Relaxed structures from a DFT study of interstitial C at the coincidence interface of B20 CoSi(001) with O-terminated α-quartz SiO2(0001)

They can include metastable forms and reference structures, such as a clean host or a free molecule. Learned potentials proposed many of the starting structures, and made any amorphous part.

A slab (Co81O84Si116, net moment 17 μB), relaxed in r2SCAN with the first 53 atoms held:
281
Lattice="8.7644 0 0 -4.3822 17.5288 0 0 0 35.24" pbc="T T F"
Si 1.779 1.91 15.223
Si 1.935 6.838 15.227
Si 5.923 9.866 15.174
Si 1.665 12.05 15.224
Si -2.712 14.77 15.237
Si 5.79 0.029 15.268
Si 5.902 5.007 15.296
O 5.599 11.293 15.894
O 2.257 5.487 15.989
O 2.32 0.68 16.086
O -2.026 13.551 16.119
O 5.605 1.396 16.151
O 0.958 2.953 16.174
O -3.425 15.816 16.23
O 1.158 16.252 16.186
O 5.63 6.295 16.271
O 6.083 8.739 16.335
O 1.351 13.187 16.349
O 1.503 8 16.36
O 1.635 10.843 16.373
O 6.093 3.86 16.478
Si -2.283 12.115 17.011
Si 5.41 2.585 17.376
Si 5.689 7.503 17.513
Co 2.191 9.478 17.699
Si 1.246 11.928 17.727
Si 1.324 3.064 17.773
Si 1.353 16.142 17.834
Si -3.097 16.15 17.826
Co 2.169 0.791 17.932
Co 6.529 5.221 17.875
Co 2.159 5.287 17.875
Si 1.224 7.343 17.906
Co -2.199 9.685 18.043
Co 2.145 14.01 18.05
Co 6.538 0.801 18.093
Co -2.212 14.024 18.121
Si -0.047 0.686 18.599
Si -0.047 5.081 18.567
Si -0.059 9.455 18.641
Si 4.325 13.792 18.649
Co 3.506 2.916 18.703
Si 4.292 5.077 18.677
Si 4.324 9.534 18.676
Co -0.844 11.763 18.687
Si 4.316 0.619 18.761
Co 7.871 2.94 18.836
Co -0.959 7.318 18.767
Co 3.523 7.393 18.766
Si -0.055 13.936 18.759
Co 3.342 11.687 18.855
Co -0.933 16.084 18.909
Co 3.48 16.097 18.883
O -0.523 5.721 6.369
O 3.865 3.305 6.544
O 7.371 1.251 6.614
O 3.337 8.748 6.561
O 0.629 10.723 6.839
O -0.128 13.846 7.071
O -1.102 12.764 7.343
O 6.581 2.19 7.625
O 2.562 13.598 7.599
O 1.152 4.352 7.716
O 4.356 11.632 7.701
Si -0.093 5.473 7.912
O 2.452 4.923 8.007
Si -0.283 11.426 7.985
Si 3.575 3.669 8.099
Si 7.755 1.205 8.194
Si 3.554 9.01 8.158
O 1.902 14.586 8.449
Si 0.228 14.783 8.421
O 2.717 10.347 8.501
Si 3.838 12.938 8.474
O 5.123 9.039 8.581
O 0.379 1.785 8.697
O 7.463 4.798 8.739
O 0.461 6.745 8.725
O -1.352 10.405 8.679
O 5.084 13.979 8.702
O 4.813 4.327 8.887
O 0.462 16.39 8.861
O 2.947 2.438 8.951
O 2.971 7.716 9.014
O 2.923 17.5 9.103
O 0.615 12.064 9.156
O -1.077 14.525 9.335
Si 6.229 9.694 9.523
Si 1.563 2.154 9.737
Si 6.187 4.569 9.695
Si 1.623 7.235 9.732
Si -2.609 14.438 9.813
Si 1.568 17.024 9.873
O 3.192 12.7 9.954
Si 1.686 12.263 10.319
O -3.079 15.877 10.4
O -2.045 8.478 10.525
O 5.605 10.816 10.528
O 6.485 3.252 10.604
O 1.182 3.484 10.568
O 5.993 5.878 10.622
O 1.03 8.501 10.562
O 5.424 0.819 10.683
O 1.716 0.937 10.774
O 1.892 6.044 10.818
O -2.567 13.395 11.046
O 2.024 15.953 10.997
O 1.02 13.481 11.172
O 1.758 11.001 11.298
Si 6.323 7.22 11.451
Si -2.844 17.032 11.487
Si 6.02 2.043 11.576
Si 1.581 4.664 11.585
Si -2.785 11.922 11.619
Si 1.54 9.482 11.715
Si 1.676 14.71 11.955
O 2.925 8.97 12.346
O -1.445 16.767 12.266
O 7.321 1.565 12.428
O 2.915 4.31 12.431
O 5.055 7.493 12.436
O -1.421 11.483 12.393
O -1.211 6.919 12.464
O -4.112 17.07 12.522
O 4.892 2.582 12.605
O 0.321 4.784 12.604
O 4.761 12.04 12.68
O 3.018 14.173 12.678
O 0.412 9.542 12.873
O 0.606 15.192 13.06
Si 3.986 8.296 13.316
Si 8.247 0.66 13.404
Si 3.869 3.507 13.436
Si -0.477 10.741 13.445
Si -0.445 5.918 13.45
Si 3.952 13.161 13.487
Si -0.534 16.247 13.477
O 0.655 1.513 14.114
O 4.76 9.452 14.173
O 0.463 11.849 14.188
O 0.237 17.51 14.151
O 4.729 4.591 14.312
O 0.64 6.766 14.278
O 4.983 14.111 14.274
O 3.224 7.365 14.4
O 3.017 2.631 14.477
O 7.28 5.218 14.506
O 3.071 12.283 14.537
O -1.498 15.484 14.512
O 7.253 0.028 14.554
O -1.385 10.009 14.561
Co 1.251 2.034 20.024
Si 6.477 4.248 20.009
Si 2.147 4.276 20.02
Co 5.62 6.395 20.034
Si 2.136 8.648 20.03
Co 1.223 10.751 19.995
Co 5.621 2.05 20.086
Co 1.257 6.404 20.055
Si 6.482 8.628 20.069
Co 5.624 10.805 20.119
Si -2.287 12.989 20.097
Si 2.109 13.036 20.115
Co -3.168 15.18 20.121
Si -2.28 17.413 20.117
Si 2.131 17.414 20.125
Co 1.239 15.19 20.169
Si 3.477 2.074 20.885
Si 7.874 2.07 20.902
Co 4.373 4.194 20.948
Si -0.891 6.44 20.859
Si 3.491 6.446 20.877
Si -0.913 10.83 20.863
Si 3.488 10.825 20.915
Si 3.489 15.205 20.947
Co 0.022 4.188 20.968
Co 0.009 8.587 20.97
Co 4.384 8.581 20.979
Co 0.008 12.946 21
Co 4.362 12.95 21.036
Si -0.916 15.204 20.968
Co 0.01 17.353 21.042
Co 4.374 17.357 21.032
Co 2.178 5.114 22.219
Co 6.566 5.114 22.183
Co -2.211 9.5 22.23
Co 2.181 9.522 22.215
Co 2.164 0.758 22.251
Co 6.571 0.762 22.27
Si 1.309 2.882 22.303
Si 5.668 2.892 22.291
Si 1.31 7.249 22.268
Si 5.694 7.25 22.278
Si 1.29 11.634 22.314
Si 5.701 11.643 22.338
Co -2.22 13.878 22.27
Co 2.192 13.883 22.28
Si -3.094 16.021 22.341
Si 1.296 16.032 22.37
Si -0.073 5.085 23.086
Si 4.312 5.069 23.093
Co -0.94 7.315 23.128
Co 3.452 7.301 23.131
Si 4.33 9.45 23.124
Si -0.091 9.471 23.102
Si -0.077 13.842 23.131
Si -0.073 0.694 23.165
Si 4.271 0.692 23.173
Co 3.438 2.93 23.171
Co 7.79 2.953 23.155
Co -0.932 11.683 23.184
Co 3.419 11.704 23.191
Si 4.324 13.833 23.173
Co -0.973 16.106 23.182
Co 3.422 16.078 23.206
Co 5.602 2.012 24.413
Co 1.248 6.379 24.407
Co 5.636 6.376 24.413
Si 2.156 8.604 24.439
Co 1.282 10.722 24.422
Co 1.235 2.017 24.457
Si 2.121 4.237 24.496
Si 6.509 4.263 24.527
Si 6.525 8.62 24.512
Co 5.638 10.759 24.472
Co 1.295 15.129 24.469
Co -3.155 15.155 24.491
Si -2.239 12.995 24.571
Si 2.14 12.964 24.635
Si -2.289 17.381 24.615
Si 2.101 17.386 24.602
Si -0.932 15.155 25.202
Si 3.469 2.075 25.344
Si 7.873 2.11 25.302
Co -0.009 4.241 25.332
Co 4.377 4.221 25.341
Si 3.526 6.439 25.311
Si -0.872 6.461 25.31
Co 4.401 8.543 25.341
Co -0.001 8.604 25.291
Co -0.035 13.04 25.322
Si 3.516 10.824 25.358
Si -0.788 10.868 25.437
Co 4.409 12.943 25.401
Si 3.522 15.116 25.409
Co 4.307 17.385 25.367
Co -0.033 17.351 25.456
Co 2.244 9.432 26.543
Co 6.477 1 26.638
Co 2.173 5.157 26.579
Co 6.559 5.204 26.616
Si 1.31 7.335 26.617
Co -2.173 9.514 26.617
Co 2.138 0.795 26.706
Co 2.158 13.722 26.846
Co -2.207 13.922 26.774
Co 2.2 16.276 26.793
Si 1.25 2.964 26.891
Si 5.668 7.298 26.945
Co 1.133 11.484 26.861
Si 5.733 11.61 26.938
Si 5.626 3.084 27.015
Co 0.211 15.16 27.091
Co -3.92 16.029 27.33
Si -0.124 0.848 27.444
Co 7.837 3.015 27.45
Si -1.64 16.284 27.387
Si 4.363 0.894 27.502
Co 3.43 3.018 27.474
Si 4.304 5.168 27.529
Co 3.415 7.303 27.489
Co -0.831 7.356 27.492
Si 4.374 9.432 27.525
Si -0.041 9.504 27.527
Co 3.488 11.563 27.498
Si -0.073 5.095 27.586
Si -0.268 13.034 27.61
Si 4.428 13.633 27.632
Si 2.879 15.207 28.613
Si 1.584 6.372 28.744
Si 1.988 10.358 28.74

A slab (CCo81O84Si116, net moment 19.7 μB), relaxed in r2SCAN with the first 53 atoms held:
282
Lattice="8.7644 0 0 -4.3822 17.5288 0 0 0 35.24" pbc="T T F"
Si 1.779 1.91 15.223
Si 1.935 6.838 15.227
Si 5.923 9.866 15.174
Si 1.665 12.05 15.224
Si -2.712 14.77 15.237
Si 5.79 0.029 15.268
Si 5.902 5.007 15.296
O 5.599 11.293 15.894
O 2.257 5.487 15.989
O 2.32 0.68 16.086
O -2.026 13.551 16.119
O 5.605 1.396 16.151
O 0.958 2.953 16.174
O -3.425 15.816 16.23
O 1.158 16.252 16.186
O 5.63 6.295 16.271
O 6.083 8.739 16.335
O 1.351 13.187 16.349
O 1.503 8 16.36
O 1.635 10.843 16.373
O 6.093 3.86 16.478
Si -2.283 12.115 17.011
Si 5.41 2.585 17.376
Si 5.689 7.503 17.513
Co 2.191 9.478 17.699
Si 1.246 11.928 17.727
Si 1.324 3.064 17.773
Si 1.353 16.142 17.834
Si -3.097 16.15 17.826
Co 2.169 0.791 17.932
Co 6.529 5.221 17.875
Co 2.159 5.287 17.875
Si 1.224 7.343 17.906
Co -2.199 9.685 18.043
Co 2.145 14.01 18.05
Co 6.538 0.801 18.093
Co -2.212 14.024 18.121
Si -0.047 0.686 18.599
Si -0.047 5.081 18.567
Si -0.059 9.455 18.641
Si 4.325 13.792 18.649
Co 3.506 2.916 18.703
Si 4.292 5.077 18.677
Si 4.324 9.534 18.676
Co -0.844 11.763 18.687
Si 4.316 0.619 18.761
Co 7.871 2.94 18.836
Co -0.959 7.318 18.767
Co 3.523 7.393 18.766
Si -0.055 13.936 18.759
Co 3.342 11.687 18.855
Co -0.933 16.084 18.909
Co 3.48 16.097 18.883
O 3.845 3.49 6.537
O -0.755 5.766 6.5
O 3.688 8.13 6.609
O -0.453 11.115 6.558
O -0.419 16.078 6.575
O 7.137 1.267 6.731
O 3.517 12.851 6.784
O 6.394 2.263 7.753
O 1.087 4.448 7.753
O 1.147 9.535 7.787
O 1.083 14.442 7.924
O 2.404 15.055 7.935
O 2.386 5.026 8.035
Si -0.185 5.533 7.991
Si 3.532 3.782 8.099
Si 3.529 8.8 8.071
O 2.454 10.098 8.081
Si -0.076 10.659 8.058
Si 3.465 13.758 8.115
Si -0.101 15.623 8.087
Si 7.648 1.363 8.268
O 4.851 14.473 8.536
O 0.298 2 8.616
O 4.864 9.468 8.677
O 0.428 6.815 8.753
O -1.315 9.95 8.804
O -1.336 14.916 8.844
O 2.892 2.531 8.912
O 4.756 4.417 8.936
O 7.414 4.908 8.924
O 0.466 11.816 9.043
O 0.447 16.806 9.045
O 3.001 7.64 9.07
O 7.361 0.179 9.312
O 2.983 12.824 9.345
Si 6.141 9.565 9.65
Si -2.714 14.598 9.605
Si 1.508 2.2 9.672
Si 6.115 4.526 9.795
Si 1.612 7.201 9.769
Si 1.657 12.228 10.037
Si 1.663 17.111 10.049
O 6.434 8.153 10.387
O -2.513 13.223 10.434
O 1.641 0.842 10.513
O 6.431 3.108 10.526
O 1.101 8.462 10.643
O 1.172 3.411 10.688
O -3.089 15.756 10.666
O 1.896 5.978 10.784
O 5.812 10.655 10.805
O 2.121 15.774 10.827
O 5.869 5.641 10.949
O 2.117 10.938 10.898
O 5.529 0.691 11.112
O 1.068 13.342 11.062
Si -2.837 12.09 11.519
Si -2.985 17.125 11.495
Si 1.473 4.677 11.625
Si 6.086 7.115 11.561
Si 1.506 9.65 11.633
Si 5.979 2.115 11.723
Si 1.544 14.669 11.845
O 4.734 7.597 12.312
O 4.551 12.431 12.309
O 0.129 10.049 12.372
O 4.407 17.281 12.363
O 4.731 2.751 12.513
O 0.104 4.94 12.451
O -1.694 17.084 12.465
O 2.695 4.421 12.646
O -1.657 12.009 12.643
O 0.271 15.275 12.617
O 7.236 1.895 12.723
O -1.484 7.052 12.668
O 2.619 9.185 12.7
O 2.718 14.29 12.894
Si 8.18 0.796 13.449
Si 3.839 8.402 13.372
Si -0.638 11.012 13.387
Si -0.651 16.327 13.415
Si 3.779 3.598 13.489
Si -0.538 6.009 13.468
Si 3.832 13.283 13.467
O 0.698 1.521 14.086
O 0.285 17.456 14.109
O 0.655 6.791 14.223
O 4.75 9.492 14.163
O 0.442 11.906 14.204
O 4.721 4.653 14.302
O 4.941 14.137 14.267
O -1.427 10.051 14.434
O 3.05 2.637 14.537
O 3.241 7.379 14.456
O 3.068 12.245 14.478
O -1.494 15.45 14.474
O 7.267 0.054 14.586
O 7.304 5.21 14.552
Co 1.252 2.035 20.025
Si 2.145 4.278 20.02
Si 6.478 4.25 20.011
Co 5.619 6.396 20.033
Si 2.136 8.648 20.032
Co 1.223 10.751 19.995
Co 5.623 2.051 20.082
Co 1.255 6.406 20.055
Si 6.482 8.627 20.07
Co 5.627 10.807 20.118
Si -2.286 12.99 20.1
Si 2.111 13.035 20.115
Co -3.163 15.184 20.12
Si -2.279 17.419 20.105
Si 2.13 17.41 20.124
Co 1.236 15.188 20.169
Si 3.475 2.076 20.884
Si 7.875 2.07 20.9
Co 4.371 4.195 20.943
Si -0.893 6.442 20.86
Si 3.49 6.448 20.877
Si -0.911 10.829 20.864
Si 3.489 10.824 20.915
Si 3.494 15.199 20.939
Co 0.019 4.191 20.966
Co 0.009 8.588 20.971
Co 4.384 8.582 20.977
Co 0.014 12.943 21.002
Co 4.361 12.947 21.038
Si -0.915 15.207 20.968
Co 0.01 17.355 21.038
Co 4.375 17.351 21.036
Co 2.157 0.759 22.247
Co 2.174 5.115 22.218
Co 6.562 5.115 22.184
Co -2.21 9.499 22.232
Co 2.181 9.524 22.218
Co 6.568 0.76 22.262
Si 1.303 2.882 22.3
Si 5.665 2.894 22.284
Si 1.308 7.25 22.268
Si 5.692 7.25 22.278
Si 1.296 11.635 22.318
Si 5.704 11.643 22.338
Co -2.207 13.877 22.271
Co 2.201 13.892 22.282
Si -3.087 16.019 22.345
Si 1.296 16.033 22.363
Si -0.078 5.083 23.084
Si 4.307 5.068 23.09
Co -0.941 7.311 23.131
Co 3.45 7.301 23.131
Si 4.33 9.449 23.123
Si -0.087 9.472 23.104
Si -0.064 13.836 23.131
Si -0.08 0.696 23.159
Si 4.266 0.707 23.158
Co 3.431 2.932 23.171
Co 7.787 2.951 23.154
Co -0.927 11.682 23.187
Co 3.418 11.709 23.196
Si 4.33 13.827 23.179
Co -0.955 16.12 23.189
Co 3.417 16.07 23.216
Co 5.586 2.014 24.41
Co 1.238 6.376 24.406
Co 5.628 6.371 24.415
Si 2.156 8.607 24.437
Co 1.288 10.734 24.431
Co 1.227 2.016 24.463
Si 2.109 4.238 24.491
Si 6.499 4.263 24.52
Si 6.526 8.615 24.508
Co 5.644 10.755 24.47
Co -3.147 15.148 24.482
Co 1.305 15.135 24.47
Si -2.228 12.988 24.576
Si -2.307 17.371 24.603
Si 2.093 17.38 24.582
Si 2.164 12.98 24.684
Si -0.931 15.139 25.177
Si 7.865 2.079 25.298
Co -0.029 4.226 25.328
Co 4.364 4.217 25.346
Si 3.515 6.437 25.311
Si -0.878 6.451 25.316
Co 4.403 8.536 25.34
Co 0.002 8.599 25.287
Co -0.017 13.035 25.328
Co 4.293 17.361 25.341
Si 3.458 2.073 25.352
Si 3.526 10.818 25.358
Co 4.413 12.933 25.401
Si 3.535 15.128 25.44
Si -0.771 10.867 25.45
Co -0.053 17.36 25.479
Co 2.253 9.432 26.544
Co 6.405 0.984 26.592
Co 2.153 5.153 26.576
Co 6.546 5.186 26.621
Si 1.312 7.336 26.608
Co -2.154 9.495 26.612
Co 2.08 0.796 26.686
Co -2.107 13.883 26.761
Si 1.204 2.946 26.867
Si 5.669 7.29 26.949
Co 1.171 11.507 26.872
Si 5.775 11.579 26.907
Si 5.588 3.063 26.988
Co 2.248 13.761 26.954
Co 0.295 15.306 26.996
Co 2.512 16.271 27.14
Co -3.794 15.914 27.318
Si -1.613 16.27 27.346
Si 8.535 0.698 27.443
Co 7.803 2.954 27.45
C 0.834 17.082 27.388
Co 3.38 3.073 27.496
Si 4.298 5.181 27.53
Co -0.825 7.343 27.498
Co 3.41 7.298 27.491
Si 4.388 9.416 27.527
Si -0.023 9.497 27.523
Co 3.521 11.542 27.505
Si -0.101 5.052 27.59
Si -0.115 13.159 27.615
Si 4.569 13.557 27.624
Si 4.138 1.006 27.699
Si 1.509 6.391 28.736
Si 1.995 10.353 28.742
Si 3.302 15.137 28.848
